Relaxed surfaces of BaPr2NiO5 (Immm)

Miller indices refer to the conventional cell with roughly a = 3.8 Å, b = 6.0 Å, c = 11.7 Å. A slab's termination, or an adsorbate's site, needn't be the most stable one. Unless it was free, the lattice is the bulk crystal's, which may come from another functional.

A (100) slab (12 Ba, 12 Ni, 60 O and 24 Pr atoms), relaxed in r2SCAN+rVV10+U with the first 36 atoms held:
108
Lattice="11.7919 0 0 0 11.9176 0 0 0 25.4039" pbc="T T F"
Ba 0 0 11.742
Ni 5.896 0 11.742
O 4.216 1.443 11.742
O 7.576 1.443 11.742
O 0 2.979 11.742
Pr 2.387 2.979 11.742
Pr 9.405 2.979 11.742
O 4.216 4.516 11.742
O 7.576 4.516 11.742
Ba 0 5.959 11.742
Ni 5.896 5.959 11.742
O 4.216 7.402 11.742
O 7.576 7.402 11.742
O 0 8.938 11.742
Pr 2.387 8.938 11.742
Pr 9.405 8.938 11.742
O 4.216 10.474 11.742
O 7.576 10.474 11.742
Pr 3.509 0 13.662
O 5.896 0 13.662
Pr 8.283 0 13.662
O 1.68 1.536 13.662
O 10.112 1.536 13.662
Ni 0 2.979 13.662
Ba 5.896 2.979 13.662
O 1.68 4.423 13.662
O 10.112 4.423 13.662
Pr 3.509 5.959 13.662
O 5.896 5.959 13.662
Pr 8.283 5.959 13.662
O 1.68 7.495 13.662
O 10.112 7.495 13.662
Ni 0 8.938 13.662
Ba 5.896 8.938 13.662
O 1.68 10.381 13.662
O 10.112 10.381 13.662
O 0 2.981 7.586
O 0 8.939 7.586
Ni 5.896 0 7.923
Pr 2.537 2.979 7.924
Pr 9.255 2.979 7.924
Ni 5.896 5.958 7.923
Pr 2.537 8.938 7.924
Pr 9.255 8.938 7.924
O 4.2 1.446 8.067
O 7.592 1.446 8.067
O 4.2 4.512 8.068
O 7.592 4.512 8.068
O 4.2 7.405 8.067
O 7.592 7.405 8.067
O 4.2 10.471 8.068
O 7.592 10.471 8.068
Ba 0 5.957 8.269
Ba 0 11.916 8.269
Ba 5.896 2.979 9.562
Ba 5.896 8.938 9.562
O 1.621 1.554 9.733
O 10.171 1.554 9.733
Ni 0 2.979 9.697
O 1.621 4.404 9.733
O 10.171 4.404 9.733
O 1.621 7.513 9.733
O 10.171 7.513 9.733
Ni 0 8.937 9.697
O 1.621 10.363 9.733
O 10.171 10.363 9.733
Pr 3.528 0 9.817
O 5.896 0 9.831
Pr 8.264 0 9.817
Pr 3.528 5.959 9.817
O 5.896 5.958 9.831
Pr 8.264 5.959 9.817
O 0 2.98 15.573
Pr 2.368 2.979 15.587
Pr 9.424 2.979 15.587
O 0 8.939 15.573
Pr 2.368 8.938 15.587
Pr 9.424 8.938 15.587
Ni 5.896 0.001 15.707
O 4.275 1.425 15.671
O 7.517 1.425 15.671
O 4.275 4.534 15.671
O 7.517 4.534 15.671
Ni 5.896 5.96 15.707
O 4.275 7.384 15.671
O 7.517 7.384 15.671
O 4.275 10.493 15.671
O 7.517 10.493 15.671
Ba 0 0 15.842
Ba 0 5.959 15.842
Ba 5.896 2.981 17.135
Ba 5.896 8.94 17.135
O 1.696 1.534 17.336
O 10.096 1.534 17.336
O 1.696 4.426 17.336
O 10.096 4.426 17.336
O 1.696 7.492 17.336
O 10.096 7.492 17.336
O 1.696 10.385 17.336
O 10.096 10.385 17.336
Pr 3.359 0 17.48
Pr 8.433 0 17.48
Ni 0 2.98 17.481
Pr 3.359 5.959 17.48
Pr 8.433 5.959 17.48
Ni 0 8.939 17.481
O 5.896 5.957 17.818
O 5.896 11.916 17.818

A (100) slab (18 Ba, 18 Ni, 90 O and 36 Pr atoms), relaxed in r2SCAN+rVV10+U with the first 54 atoms held:
162
Lattice="11.7919 0 0 0 11.9176 0 0 0 31.1663" pbc="T T F"
Pr 3.509 0 13.662
O 5.896 0 13.662
Pr 8.283 0 13.662
O 1.68 1.536 13.662
O 10.112 1.536 13.662
Ni 0 2.979 13.662
Ba 5.896 2.979 13.662
O 1.68 4.423 13.662
O 10.112 4.423 13.662
Pr 3.509 5.959 13.662
O 5.896 5.959 13.662
Pr 8.283 5.959 13.662
O 1.68 7.495 13.662
O 10.112 7.495 13.662
Ni 0 8.938 13.662
Ba 5.896 8.938 13.662
O 1.68 10.381 13.662
O 10.112 10.381 13.662
Ba 0 0 15.583
Ni 5.896 0 15.583
O 4.216 1.443 15.583
O 7.576 1.443 15.583
O 0 2.979 15.583
Pr 2.387 2.979 15.583
Pr 9.405 2.979 15.583
O 4.216 4.516 15.583
O 7.576 4.516 15.583
Ba 0 5.959 15.583
Ni 5.896 5.959 15.583
O 4.216 7.402 15.583
O 7.576 7.402 15.583
O 0 8.938 15.583
Pr 2.387 8.938 15.583
Pr 9.405 8.938 15.583
O 4.216 10.474 15.583
O 7.576 10.474 15.583
Pr 3.509 0 17.504
O 5.896 0 17.504
Pr 8.283 0 17.504
O 1.68 1.536 17.504
O 10.112 1.536 17.504
Ni 0 2.979 17.504
Ba 5.896 2.979 17.504
O 1.68 4.423 17.504
O 10.112 4.423 17.504
Pr 3.509 5.959 17.504
O 5.896 5.959 17.504
Pr 8.283 5.959 17.504
O 1.68 7.495 17.504
O 10.112 7.495 17.504
Ni 0 8.938 17.504
Ba 5.896 8.938 17.504
O 1.68 10.381 17.504
O 10.112 10.381 17.504
O 0 2.981 7.593
O 0 8.939 7.593
Ni 5.896 0 7.941
Pr 2.538 2.979 7.923
Pr 9.254 2.979 7.923
Ni 5.896 5.958 7.941
Pr 2.538 8.938 7.923
Pr 9.254 8.938 7.923
O 4.21 1.446 8.082
O 7.582 1.446 8.082
O 4.21 4.512 8.082
O 7.582 4.512 8.082
O 4.21 7.405 8.082
O 7.582 7.405 8.082
O 4.21 10.47 8.082
O 7.582 10.47 8.082
Ba 0 5.957 8.343
Ba 0 11.916 8.343
Ba 5.896 2.979 9.544
Ba 5.896 8.938 9.544
O 1.643 1.564 9.732
O 10.149 1.564 9.732
Ni 0 2.979 9.685
O 1.643 4.395 9.733
O 10.149 4.395 9.733
O 1.643 7.522 9.732
O 10.149 7.522 9.732
Ni 0 8.937 9.685
O 1.643 10.354 9.733
O 10.149 10.354 9.733
Pr 3.524 0 9.83
Pr 8.268 0 9.83
Pr 3.524 5.959 9.83
Pr 8.268 5.959 9.83
O 5.896 0 9.855
O 5.896 5.958 9.855
O 0 2.979 11.693
Pr 2.396 2.979 11.726
Pr 9.396 2.979 11.726
O 0 8.938 11.693
Pr 2.396 8.938 11.726
Pr 9.396 8.938 11.726
Ni 5.896 0 11.756
O 4.173 1.435 11.788
O 7.619 1.435 11.788
O 4.173 4.524 11.788
O 7.619 4.524 11.788
Ni 5.896 5.959 11.756
O 4.173 7.393 11.788
O 7.619 7.393 11.788
O 4.173 10.483 11.788
O 7.619 10.483 11.788
Ba 0 0 11.965
Ba 0 5.959 11.965
Ba 0 0 19.202
Ba 0 5.959 19.202
Ni 5.896 0 19.41
O 4.173 1.435 19.378
O 7.619 1.435 19.378
Pr 2.396 2.979 19.441
Pr 9.396 2.979 19.441
O 4.173 4.524 19.378
O 7.619 4.524 19.378
Ni 5.896 5.959 19.41
O 4.173 7.393 19.378
O 7.619 7.393 19.378
Pr 2.396 8.938 19.441
Pr 9.396 8.938 19.441
O 4.173 10.483 19.378
O 7.619 10.483 19.378
O 0 2.979 19.473
O 0 8.938 19.473
Pr 3.524 0 21.336
O 5.896 0 21.311
Pr 8.268 0 21.336
Pr 3.524 5.959 21.336
O 5.896 5.959 21.311
Pr 8.268 5.959 21.336
O 1.643 1.564 21.434
O 10.149 1.564 21.434
O 1.643 4.395 21.434
O 10.149 4.395 21.434
O 1.643 7.523 21.434
O 10.149 7.523 21.434
O 1.643 10.354 21.434
O 10.149 10.354 21.434
Ni 0 2.98 21.481
Ni 0 8.939 21.481
Ba 5.896 2.98 21.623
Ba 5.896 8.938 21.623
Ba 0 0.002 22.823
Ba 0 5.961 22.823
O 4.21 1.447 23.084
O 7.582 1.447 23.084
O 4.21 4.512 23.085
O 7.582 4.512 23.085
O 4.21 7.406 23.084
O 7.582 7.406 23.084
O 4.21 10.471 23.085
O 7.582 10.471 23.085
Ni 5.896 0 23.226
Pr 2.538 2.98 23.244
Pr 9.254 2.98 23.244
Ni 5.896 5.959 23.226
Pr 2.538 8.939 23.244
Pr 9.254 8.939 23.244
O 0 2.978 23.574
O 0 8.937 23.574
